Computed properties of FrYSe2 (R-3m)

FrYSe2 was built from FrLuSe2 (R-3m; itself a constructed crystal) by replacing Lu by Y.

We optimised the atoms and lattice with plane-wave r2SCAN in our DFT code, keeping the symmetry. For comparison we relaxed it with the hybrid HSE06 (VASP), PBEsol (our DFT code) and the machine-learned potential PET-MAD-S 1.6+D3(BJ).

Computing times, on virtual CPUs of a shared AMD EPYC server
Method | k-points | One run
r2SCAN (our DFT code) | 8×8×8 | 56 s on 1 CPU
PBEsol (our DFT code) | 8×8×8 | 39 s on 1 CPU
r2SCAN+D3(BJ)-ATM (our DFT code) | 8×8×8 | 26 s on 1 CPU
MS0 (VASP) | 8×8×8 | not given
HISS (our DFT code) | 4×4×4 | 58 s on 1 CPU
HSE06 (VASP) | 4×4×4 | not given
PET-MAD-S 1.6+D3(BJ) | n/a | under 1 s on 1 CPU
One run is the wall time to compute the 4-atom cell from scratch, at fixed geometry with those k-points, plus any analysis of its bands, orbitals and charges, which differs between methods. Semilocal runs correct the energies, forces and stresses of HISS (our DFT code) and HSE06 (VASP) for a coarse k-mesh, and a single run's time leaves them out.

The HSE06 k-mesh is coarse, which can put its gap about 0.05 eV off.

The crystal is trigonal, R-3m (No. 166, hexagonal axes), with a = 4.259 Å, c = 25.556 Å. Its sites are Se 6c (0, 0, 0.2271); Y 3b (0, 0, 1/2); Fr 3a (0, 0, 0). Fr has 6 Se at 3.66 Å; Y has 6 Se at 2.90 Å.

At 0 K, r2SCAN finds no imaginary vibration at the zone centre.

Property | r2SCAN | HSE06 | PBEsol | PET-MAD-S 1.6+D3(BJ)
Band gap (eV) | 2.23 | 2.70 | 1.65 | n/a
Formation energy (eV/atom) | −1.989 | −1.907 | −1.706 | −1.959
Volume per atom (Å³) | 33.45 | 33.25 | 31.99 | 33.26
Mean static permittivity | 12.1 | n/a | 13.6 | n/a
Bulk modulus (GPa) | n/a | n/a | 39 | 33
Harmonic-mean electron mass (m_e) | 0.468 | 0.447 | 0.436 | n/a
Harmonic-mean hole mass (m_e) | 0.50 | 0.49 | 0.43 | n/a
Mean electronic permittivity | 5.15 | n/a | 6.05 | n/a
Shear modulus (GPa) | n/a | n/a | 23 | 20
Debye temperature from elasticity (K) | n/a | n/a | 202 | 191
Highest TO phonon at Γ (cm⁻¹) | 202 | n/a | 200 | 193

In r2SCAN the gap is indirect; the valence edge is mainly Se p; the conduction edge is mainly Y d.